Relaxed structures: P63/mmc NiSb(10-10) on C2/c Cu6Sn5(001)

6 cells of NiSb(10-10) on 3 of Cu6Sn5(001), with [1-21-3] along [1-10]; the film is strained by +2.2% and −3.0% in the plane and +0.6% along its normal. The learned potential PET-MAD placed the film on the substrate, for up to three pairs of terminations. DFT then relaxed up to 6 Å on each side of the interface, with the rest of the substrate held and the rest of the film rigid, and the same atoms of each slab alone.

The interface (54 Cu, 48 Ni, 48 Sb and 45 Sn atoms), relaxed in r2SCAN+rVV10:
195
Lattice="6.56 0 0 1.1452 18.109 0 0 0 40.32" pbc="T T F"
Sn 4.397 1.266 6.55
Sn 6.965 7.302 6.55
Sn 2.974 13.338 6.55
Cu 0.328 4.803 7.176
Cu 2.897 10.84 7.176
Cu 5.465 16.876 7.176
Sn 0.758 2.23 7.395
Sn 3.326 8.266 7.395
Sn 5.895 14.302 7.395
Cu 2.195 0.068 7.501
Cu 4.763 6.104 7.501
Cu 0.772 12.141 7.501
Cu 4.937 3.542 7.861
Cu 0.946 9.578 7.861
Cu 3.514 15.614 7.861
Sn 2.634 4.811 8.28
Sn 5.202 10.848 8.28
Sn 1.211 16.884 8.28
Cu 3.103 2.123 8.825
Cu 5.671 8.159 8.825
Cu 1.68 14.196 8.825
Sn 6.126 5.542 9.633
Sn 2.135 11.579 9.633
Sn 4.703 17.615 9.633
Cu 1.204 0.843 9.853
Cu 3.773 6.88 9.853
Cu 6.341 12.916 9.853
Sn 5.445 2.159 10.066
Sn 1.453 8.196 10.066
Sn 4.021 14.232 10.066
Cu 1.907 5.558 10.852
Cu 4.475 11.595 10.852
Cu 7.044 17.631 10.852
Sn 2.377 2.969 11.201
Sn 4.946 9.005 11.201
Sn 0.954 15.041 11.201
Cu 6.565 4.127 11.791
Cu 2.574 10.164 11.791
Cu 5.142 16.2 11.791
Cu 0.27 1.588 12.247
Sn 4.279 5.446 12.247
Cu 2.839 7.624 12.247
Sn 6.848 11.482 12.247
Cu 5.407 13.66 12.247
Sn 2.856 17.519 12.247
Cu 4.597 2.826 12.702
Cu 0.606 8.862 12.702
Cu 3.174 14.899 12.702
Sn 4.776 0.167 13.292
Sn 0.785 6.204 13.292
Sn 3.353 12.24 13.292
Cu 2.527 1.638 13.619
Cu 5.095 7.674 13.619
Cu 1.103 13.711 13.619
Sn 0.283 3.122 14.388
Sn 2.852 9.158 14.388
Sn 5.42 15.194 14.388
Cu 0.612 0.405 14.675
Cu 3.181 6.441 14.675
Cu 5.749 12.478 14.675
Sn 6.085 9.733 14.937
Sn 2.071 15.812 14.906
Sn 3.469 3.756 14.983
Cu 1.226 5.207 15.721
Cu 3.858 11.203 15.691
Cu 6.358 17.277 15.694
Sn 3.018 0.669 16.037
Sn 5.546 6.688 16.146
Sn 1.63 12.705 16.052
Cu 5.662 4.038 16.641
Cu 1.811 10.016 16.59
Cu 4.307 16.096 16.685
Cu 2.035 17.398 16.917
Sn 5.903 1.436 17.039
Cu 6.14 11.28 16.975
Sn 2.078 7.414 17.051
Sn 4.547 13.431 17.079
Cu 3.513 5.266 17.193
Cu 2.301 14.847 17.47
Cu 6.403 8.784 17.574
Cu 3.669 2.767 17.66
Sn 4.037 9.86 18.144
Cu 1.741 1.29 18.22
Sn 1.269 3.988 18.182
Sn 6.509 16.068 18.171
Cu 7.039 13.435 18.353
Cu 4.745 7.264 18.762
Sn 1.247 10.899 19.089
Cu 5.266 11.887 19.197
Sn 3.193 16.784 19.162
Cu 6.415 0.178 19.317
Cu 2.592 6.189 19.367
Sn 4.85 4.422 19.499
Sn 0.622 8.024 20.017
Sn 2.895 1.902 20.34
Cu 3.369 11.029 20.53
Sn 5.527 14.044 20.504
Cu 7.434 16.24 20.642
Cu 5.743 6.218 21.099
Sb 3.711 7.965 21.222
Sb 5.885 1.66 21.334
Sb 1.611 4.724 21.285
Sb 2.133 13.822 21.318
Sb 6.075 10.88 21.521
Sb 4.658 16.817 21.616
Ni 5.914 4.024 22.419
Ni 1.569 7.032 22.437
Ni 1.513 2.523 22.525
Ni 3.736 5.618 22.518
Ni 6.075 8.511 22.452
Ni 3.626 1.028 22.609
Ni 1.949 11.59 22.557
Ni 2.308 16.049 22.641
Ni 3.971 10.012 22.683
Ni 6.453 13.069 22.714
Ni 4.341 14.569 22.693
Ni 6.842 17.612 22.674
Sb 1.351 0.257 23.669
Sb 3.72 3.333 23.671
Sb 5.968 6.272 23.729
Sb 1.734 9.291 23.662
Sb 4.152 12.302 23.731
Sb 6.652 15.33 23.77
Sb 0.391 3.269 24.728
Sb 2.696 6.313 24.73
Sb 4.583 0.262 24.841
Sb 5.109 9.27 24.794
Sb 0.968 12.303 24.848
Sb 3.309 15.338 24.871
Ni 0.247 1.018 25.947
Ni 2.612 4.044 25.936
Ni 0.507 5.513 25.945
Ni 2.868 8.548 25.937
Ni 4.723 2.533 25.952
Ni 4.942 7.029 25.966
Ni 0.775 10.043 25.957
Ni 5.267 11.55 25.967
Ni 3.174 13.069 26.001
Ni 1.094 14.574 26.012
Ni 5.555 16.105 25.992
Ni 3.477 17.609 25.967
Sb 2.461 1.756 27.12
Sb 4.838 4.775 27.12
Sb 0.656 7.793 27.12
Sb 3.033 10.811 27.12
Sb 5.411 13.829 27.12
Sb 1.228 16.847 27.12
Sb 5.741 1.755 28.222
Sb 1.558 4.773 28.222
Sb 3.936 7.792 28.222
Sb 6.314 10.81 28.222
Sb 2.131 13.828 28.222
Sb 4.509 16.846 28.222
Ni 3.513 0.997 29.364
Ni 1.408 2.515 29.365
Ni 5.891 4.015 29.364
Ni 3.786 5.533 29.365
Ni 1.708 7.033 29.364
Ni 6.163 8.551 29.365
Ni 4.086 10.051 29.364
Ni 1.981 11.569 29.365
Ni 6.463 13.069 29.364
Ni 4.358 14.587 29.365
Ni 2.281 16.087 29.364
Ni 6.736 17.605 29.365
Sb 1.273 0.246 30.462
Sb 3.65 3.264 30.462
Sb 6.028 6.282 30.462
Sb 1.845 9.301 30.462
Sb 4.223 12.319 30.462
Sb 6.601 15.337 30.462
Sb 4.551 0.244 31.703
Sb 0.369 3.262 31.703
Sb 2.746 6.28 31.703
Sb 5.124 9.298 31.703
Sb 0.941 12.316 31.703
Sb 3.319 15.335 31.703
Ni 0.242 0.959 32.653
Ni 4.68 2.547 32.652
Ni 2.619 3.977 32.653
Ni 0.497 5.565 32.652
Ni 4.997 6.995 32.653
Ni 2.875 8.583 32.652
Ni 0.814 10.013 32.653
Ni 5.252 11.602 32.652
Ni 3.192 13.031 32.653
Ni 1.07 14.62 32.652
Ni 5.569 16.049 32.653
Ni 3.447 17.638 32.652
Sb 2.462 1.753 33.854
Sb 4.839 4.771 33.854
Sb 0.657 7.79 33.854
Sb 3.035 10.808 33.854
Sb 5.412 13.826 33.854
Sb 1.23 16.844 33.854

The strained slab of P63/mmc NiSb(10-10) alone (48 Ni and 48 Sb atoms), relaxed in r2SCAN+rVV10:
96
Lattice="6.56 0 0 1.1452 18.109 0 0 0 25.6" pbc="T T F"
Sb 4.208 1.269 6.621
Sb 6.586 4.287 6.621
Sb 2.403 7.305 6.62
Sb 4.78 10.323 6.62
Sb 7.158 13.342 6.621
Sb 2.976 16.36 6.621
Ni 1.994 0.476 7.802
Ni 6.422 2.062 7.802
Ni 4.372 3.494 7.802
Ni 2.239 5.08 7.802
Ni 6.748 6.512 7.802
Ni 4.617 8.099 7.802
Ni 2.566 9.53 7.802
Ni 6.995 11.117 7.802
Ni 4.944 12.549 7.802
Ni 2.812 14.135 7.802
Ni 7.321 15.567 7.802
Ni 5.19 17.153 7.802
Sb 2.117 2.778 8.751
Sb 4.494 5.796 8.752
Sb 6.871 8.815 8.751
Sb 2.69 11.832 8.751
Sb 5.067 14.851 8.751
Sb 7.445 17.869 8.752
Sb 5.397 2.779 9.999
Sb 1.214 5.797 9.999
Sb 3.592 8.815 9.999
Sb 5.97 11.833 9.999
Sb 1.787 14.851 9.999
Sb 4.165 17.869 9.999
Ni 5.258 0.511 11.103
Ni 3.159 2.029 11.103
Ni 1.076 3.529 11.103
Ni 5.536 5.047 11.103
Ni 3.453 6.547 11.102
Ni 1.354 8.065 11.103
Ni 5.83 9.565 11.103
Ni 3.732 11.084 11.103
Ni 1.648 12.583 11.103
Ni 6.109 14.102 11.103
Ni 4.026 15.601 11.103
Ni 1.927 17.12 11.103
Sb 0.928 1.27 12.248
Sb 3.306 4.288 12.248
Sb 5.683 7.307 12.248
Sb 1.501 10.325 12.248
Sb 3.878 13.343 12.248
Sb 6.256 16.361 12.248
Sb 4.208 1.269 13.35
Sb 6.586 4.287 13.35
Sb 2.404 7.305 13.35
Sb 4.781 10.323 13.35
Sb 7.159 13.342 13.35
Sb 2.976 16.36 13.35
Ni 1.981 0.51 14.493
Ni 6.436 2.028 14.493
Ni 4.358 3.528 14.493
Ni 2.253 5.046 14.493
Ni 6.736 6.547 14.493
Ni 4.631 8.065 14.493
Ni 2.553 9.565 14.493
Ni 7.008 11.083 14.493
Ni 4.931 12.583 14.493
Ni 2.826 14.101 14.493
Ni 7.309 15.601 14.493
Ni 5.203 17.119 14.493
Sb 2.118 2.778 15.59
Sb 4.495 5.796 15.59
Sb 6.873 8.815 15.59
Sb 2.69 11.833 15.59
Sb 5.068 14.851 15.59
Sb 7.446 17.869 15.59
Sb 5.396 2.776 16.831
Sb 1.214 5.794 16.831
Sb 3.591 8.812 16.831
Sb 5.969 11.83 16.831
Sb 1.786 14.848 16.831
Sb 4.164 17.866 16.831
Ni 5.269 0.472 17.781
Ni 3.147 2.061 17.78
Ni 1.087 3.491 17.781
Ni 5.525 5.079 17.78
Ni 3.464 6.509 17.781
Ni 1.342 8.097 17.78
Ni 5.842 9.527 17.781
Ni 3.72 11.115 17.78
Ni 1.659 12.545 17.781
Ni 6.097 14.133 17.78
Ni 4.037 15.563 17.781
Ni 1.915 17.152 17.78
Sb 0.929 1.267 18.982
Sb 3.307 4.285 18.982
Sb 5.684 7.303 18.982
Sb 1.502 10.321 18.982
Sb 3.88 13.34 18.982
Sb 6.257 16.358 18.982

The interface (54 Cu, 48 Ni, 48 Sb and 45 Sn atoms), relaxed in r2SCAN+rVV10:
195
Lattice="6.56 0 0 1.1452 18.109 0 0 0 40.32" pbc="T T F"
Sn 1.588 3.799 6.622
Sn 4.156 9.835 6.622
Sn 6.724 15.872 6.622
Sn 4.803 4.57 6.991
Sn 0.812 10.607 6.991
Sn 3.38 16.643 6.991
Cu 1.847 1.244 7.08
Cu 4.415 7.28 7.08
Cu 6.984 13.316 7.08
Cu 2.464 5.966 7.88
Cu 5.032 12.002 7.88
Cu 7.6 18.038 7.88
Sn 4.262 1.528 8.001
Sn 6.83 7.565 8.001
Sn 2.839 13.601 8.001
Cu 0.397 4.874 8.812
Cu 2.966 10.91 8.812
Cu 5.534 16.946 8.812
Sn 0.672 2.216 9.224
Sn 3.241 8.252 9.224
Sn 5.809 14.289 9.224
Cu 2.182 0.039 9.267
Cu 4.751 6.075 9.267
Cu 7.319 12.111 9.267
Cu 4.99 3.558 9.668
Cu 0.998 9.594 9.668
Cu 3.567 15.631 9.668
Sn 2.64 4.69 10.238
Sn 5.208 10.727 10.238
Sn 1.217 16.763 10.238
Cu 3.126 2.066 10.546
Cu 5.694 8.103 10.546
Cu 1.703 14.139 10.546
Sn 6.175 5.513 11.359
Sn 2.183 11.55 11.359
Sn 4.752 17.586 11.359
Cu 1.225 0.81 11.61
Cu 3.793 6.846 11.61
Cu 6.362 12.883 11.61
Sn 5.414 2.176 11.897
Sn 1.422 8.213 11.897
Sn 3.991 14.249 11.897
Cu 1.909 5.568 12.666
Cu 4.477 11.604 12.666
Cu 7.046 17.64 12.666
Sn 2.382 2.922 12.993
Sn 4.95 8.958 12.993
Sn 0.958 14.994 12.993
Cu 6.565 4.127 13.583
Cu 2.574 10.164 13.583
Cu 5.142 16.2 13.583
Cu 0.27 1.588 14.038
Sn 4.279 5.446 14.038
Cu 2.839 7.624 14.038
Sn 6.848 11.482 14.038
Cu 5.407 13.66 14.038
Sn 2.856 17.519 14.038
Cu 4.597 2.826 14.493
Cu 0.606 8.862 14.493
Cu 3.174 14.899 14.493
Sn 4.77 0.162 15.13
Sn 0.797 6.209 15.102
Sn 3.344 12.283 15.076
Cu 1.076 13.746 15.321
Cu 2.529 1.623 15.415
Cu 5.112 7.66 15.385
Sn 2.936 9.181 16.09
Sn 0.332 3.109 16.18
Sn 5.356 15.204 16.218
Cu 0.597 0.354 16.427
Cu 3.21 6.403 16.419
Cu 5.691 12.564 16.462
Sn 5.891 9.861 16.623
Sn 3.486 3.725 16.727
Sn 2.096 15.79 16.755
Cu 1.29 5.202 17.59
Cu 3.756 11.326 17.555
Cu 6.386 17.276 17.606
Sn 1.552 12.717 17.719
Sn 2.941 0.498 17.84
Sn 5.58 6.745 17.854
Cu 1.552 10.061 18.007
Cu 5.756 4.025 18.35
Sn 1.977 7.523 18.622
Cu 4.237 15.834 18.581
Cu 5.911 11.449 18.777
Cu 6.058 14.004 18.79
Sn 6.132 1.434 18.88
Cu 3.583 5.291 18.879
Cu 2.063 17.272 18.948
Cu 3.765 2.635 19.149
Cu 6.173 8.992 19.166
Cu 1.999 14.779 19.321
Sn 3.953 13.068 19.985
Sn 6.302 16.352 20.147
Sn 1.657 3.911 20.18
Cu 1.748 1.283 20.256
Cu 4.917 7.247 20.348
Sn 1.743 10.515 20.421
Sb 5.541 4.784 20.87
Sb 4.961 10.146 21.214
Sb 7.109 13.325 21.271
Sb 3.015 16.447 21.256
Sb 4.214 1.318 21.391
Sb 2.404 7.261 21.461
Ni 2.855 14.092 22.314
Ni 6.497 2.033 22.407
Ni 6.646 6.525 22.428
Ni 4.906 12.522 22.427
Ni 5.294 17.121 22.4
Ni 2.202 5.019 22.504
Ni 7.333 15.588 22.474
Ni 2.017 0.474 22.583
Ni 4.307 3.512 22.606
Ni 4.623 8.053 22.624
Ni 2.579 9.532 22.565
Ni 7.042 11.081 22.565
Sb 2.069 2.783 23.609
Sb 6.862 8.778 23.621
Sb 2.717 11.856 23.633
Sb 5.071 14.828 23.557
Sb 7.49 17.878 23.59
Sb 4.446 5.775 23.698
Sb 5.449 2.757 24.697
Sb 1.158 5.778 24.683
Sb 5.957 11.838 24.712
Sb 1.82 14.833 24.66
Sb 4.225 17.825 24.716
Sb 3.583 8.82 24.785
Ni 6.131 14.095 25.848
Ni 5.285 0.511 25.859
Ni 3.174 2.002 25.858
Ni 1.08 3.523 25.903
Ni 5.541 5.014 25.912
Ni 3.418 6.543 25.91
Ni 1.343 8.034 25.875
Ni 5.831 9.574 25.89
Ni 3.75 11.079 25.901
Ni 1.649 12.593 25.868
Ni 4.024 15.574 25.853
Ni 1.958 17.094 25.874
Sb 0.937 1.256 27.032
Sb 3.315 4.275 27.032
Sb 5.692 7.293 27.032
Sb 1.51 10.311 27.032
Sb 3.887 13.329 27.032
Sb 6.265 16.347 27.032
Sb 4.217 1.255 28.134
Sb 6.595 4.273 28.134
Sb 2.412 7.292 28.134
Sb 4.79 10.31 28.134
Sb 7.167 13.328 28.134
Sb 2.985 16.346 28.134
Ni 1.99 0.496 29.277
Ni 6.444 2.014 29.277
Ni 4.367 3.514 29.277
Ni 2.262 5.033 29.277
Ni 6.745 6.533 29.277
Ni 4.639 8.051 29.277
Ni 2.562 9.551 29.277
Ni 7.017 11.069 29.277
Ni 4.94 12.569 29.277
Ni 2.835 14.087 29.277
Ni 7.317 15.587 29.277
Ni 5.212 17.105 29.277
Sb 2.127 2.764 30.374
Sb 4.504 5.782 30.374
Sb 6.882 8.801 30.374
Sb 2.699 11.819 30.374
Sb 5.077 14.837 30.374
Sb 7.454 17.855 30.374
Sb 5.405 2.762 31.615
Sb 1.222 5.78 31.615
Sb 3.6 8.798 31.615
Sb 5.978 11.816 31.615
Sb 1.795 14.834 31.615
Sb 4.172 17.853 31.615
Ni 5.278 0.458 32.565
Ni 3.156 2.047 32.564
Ni 1.096 3.477 32.565
Ni 5.534 5.065 32.564
Ni 3.473 6.495 32.565
Ni 1.351 8.083 32.564
Ni 5.851 9.513 32.565
Ni 3.729 11.101 32.564
Ni 1.668 12.531 32.565
Ni 6.106 14.12 32.564
Ni 4.046 15.549 32.565
Ni 1.924 17.138 32.564
Sb 0.938 1.253 33.767
Sb 3.316 4.271 33.767
Sb 5.693 7.289 33.767
Sb 1.511 10.307 33.767
Sb 3.888 13.326 33.767
Sb 6.266 16.344 33.767

The interface (54 Cu, 48 Ni, 48 Sb and 45 Sn atoms), relaxed in r2SCAN+rVV10:
195
Lattice="6.56 0 0 1.1452 18.109 0 0 0 40.32" pbc="T T F"
Sn 4.17 1.441 6.609
Sn 6.738 7.477 6.609
Sn 2.746 13.514 6.609
Cu 6.415 0.147 6.668
Cu 2.423 6.183 6.668
Cu 4.992 12.219 6.668
Cu 0.403 4.924 7.373
Cu 2.971 10.961 7.373
Cu 5.54 16.997 7.373
Sn 0.806 2.334 7.633
Sn 3.375 8.371 7.633
Sn 5.943 14.407 7.633
Cu 2.165 0.054 7.695
Cu 4.733 6.09 7.695
Cu 7.301 12.127 7.695
Cu 5.015 3.541 8.082
Cu 1.023 9.578 8.082
Cu 3.592 15.614 8.082
Sn 2.697 4.676 8.713
Sn 5.266 10.713 8.713
Sn 1.274 16.749 8.713
Cu 3.143 2.069 9.068
Cu 5.711 8.105 9.068
Cu 1.72 14.142 9.068
Sn 6.123 5.519 9.839
Sn 2.131 11.555 9.839
Sn 4.7 17.591 9.839
Cu 1.203 0.836 10.088
Cu 3.771 6.873 10.088
Cu 6.34 12.909 10.088
Sn 5.463 2.166 10.32
Sn 1.472 8.202 10.32
Sn 4.04 14.238 10.32
Cu 1.897 5.558 11.128
Cu 4.466 11.594 11.128
Cu 7.034 17.631 11.128
Sn 2.382 2.922 11.457
Sn 4.95 8.958 11.457
Sn 0.958 14.994 11.457
Cu 6.565 4.127 12.047
Cu 2.574 10.164 12.047
Cu 5.142 16.2 12.047
Cu 0.27 1.588 12.502
Sn 4.279 5.446 12.502
Cu 2.839 7.624 12.502
Sn 6.848 11.482 12.502
Cu 5.407 13.66 12.502
Sn 2.856 17.519 12.502
Cu 4.597 2.826 12.957
Cu 0.606 8.862 12.957
Cu 3.174 14.899 12.957
Sn 4.776 0.167 13.547
Sn 0.785 6.204 13.547
Sn 3.353 12.24 13.547
Cu 2.527 1.638 13.874
Cu 5.095 7.674 13.874
Cu 1.103 13.711 13.874
Sn 0.283 3.122 14.643
Sn 2.852 9.158 14.643
Sn 5.42 15.194 14.643
Cu 0.627 0.421 14.911
Cu 3.141 6.439 14.888
Cu 5.759 12.476 14.934
Sn 3.48 3.74 15.207
Sn 2.092 15.803 15.183
Sn 6.047 9.791 15.268
Cu 1.199 5.183 15.962
Cu 3.814 11.261 15.991
Cu 6.433 17.288 15.961
Sn 3.052 0.709 16.326
Sn 5.497 6.679 16.34
Sn 1.582 12.737 16.346
Cu 4.363 16.098 16.761
Cu 5.666 4.036 16.867
Cu 1.69 10.112 16.937
Sn 1.871 7.489 17.133
Sn 6 1.404 17.322
Cu 3.41 5.258 17.317
Sn 4.761 13.509 17.298
Cu 2.167 17.402 17.255
Cu 6.108 11.288 17.508
Cu 2.479 14.848 17.811
Cu 3.775 2.808 17.873
Cu 6.248 8.785 17.944
Sn 6.689 16.005 18.331
Sn 1.246 3.833 18.407
Sn 3.877 10.017 18.412
Cu 4.094 7.313 18.539
Cu 2.064 1.298 18.75
Cu 7.229 13.369 18.782
Sn 3.867 16.824 19.241
Cu 1.951 6.188 19.396
Cu 5.185 12.303 19.663
Sn 4.028 4.733 19.849
Sn 0.982 10.678 19.907
Sn 2.994 13.689 20.156
Sn 6.608 1.195 20.362
Sn 5.753 7.768 20.355
Cu 6.106 17.098 20.594
Sb 3.614 1.572 21.144
Sb 6.54 4.58 21.27
Sb 6.597 13.858 21.338
Sb 2.131 7.671 21.411
Sb 4.322 10.595 21.367
Sb 2.304 16.754 21.594
Ni 3.983 3.847 22.364
Ni 2.097 9.966 22.425
Ni 6.526 11.477 22.407
Ni 4.38 12.953 22.37
Ni 6.041 2.429 22.527
Ni 1.487 0.893 22.627
Ni 2.015 5.435 22.564
Ni 6.449 6.856 22.588
Ni 4.346 8.408 22.56
Ni 2.292 14.45 22.553
Ni 4.707 17.54 22.591
Ni 6.732 15.96 22.698
Sb 1.77 3.16 23.621
Sb 4.206 6.103 23.615
Sb 2.188 12.186 23.622
Sb 4.52 15.214 23.639
Sb 5.777 0.176 23.704
Sb 6.517 9.203 23.66
Sb 4.969 3.168 24.702
Sb 3.191 9.183 24.719
Sb 5.504 12.221 24.666
Sb 2.575 0.15 24.809
Sb 0.869 6.152 24.78
Sb 1.328 15.214 24.811
Ni 4.812 0.912 25.947
Ni 2.761 2.423 25.913
Ni 0.649 3.893 25.887
Ni 5.146 5.405 25.921
Ni 3.065 6.923 25.881
Ni 0.961 8.432 25.922
Ni 5.418 9.97 25.9
Ni 3.306 11.447 25.873
Ni 1.184 12.946 25.91
Ni 5.655 14.455 25.89
Ni 3.572 15.986 25.925
Ni 1.492 17.495 25.92
Sb 0.503 1.646 27.063
Sb 2.88 4.664 27.063
Sb 5.258 7.682 27.063
Sb 1.075 10.7 27.063
Sb 3.453 13.718 27.063
Sb 5.83 16.736 27.063
Sb 3.783 1.644 28.165
Sb 6.161 4.662 28.165
Sb 1.978 7.681 28.165
Sb 4.356 10.699 28.165
Sb 6.733 13.717 28.165
Sb 2.551 16.735 28.165
Ni 1.555 0.885 29.308
Ni 6.01 2.404 29.308
Ni 3.933 3.904 29.308
Ni 1.828 5.422 29.308
Ni 6.311 6.922 29.308
Ni 4.205 8.44 29.308
Ni 2.128 9.94 29.308
Ni 6.583 11.458 29.308
Ni 4.505 12.958 29.308
Ni 2.4 14.476 29.308
Ni 6.883 15.976 29.308
Ni 4.778 17.494 29.308
Sb 5.875 0.135 30.405
Sb 1.692 3.153 30.405
Sb 4.07 6.172 30.405
Sb 6.448 9.19 30.405
Sb 2.265 12.208 30.405
Sb 4.643 15.226 30.405
Sb 2.593 0.133 31.646
Sb 4.971 3.151 31.646
Sb 0.788 6.169 31.646
Sb 3.166 9.187 31.646
Sb 5.543 12.205 31.646
Sb 1.361 15.224 31.646
Ni 4.844 0.848 32.596
Ni 2.722 2.436 32.595
Ni 0.661 3.866 32.596
Ni 5.099 5.454 32.595
Ni 3.039 6.884 32.596
Ni 0.917 8.473 32.595
Ni 5.416 9.902 32.596
Ni 3.294 11.491 32.595
Ni 1.234 12.92 32.596
Ni 5.672 14.509 32.595
Ni 3.612 15.938 32.596
Ni 1.49 17.527 32.595
Sb 0.504 1.642 33.797
Sb 2.882 4.66 33.797
Sb 5.259 7.679 33.797
Sb 1.077 10.697 33.797
Sb 3.454 13.715 33.797
Sb 5.832 16.733 33.797
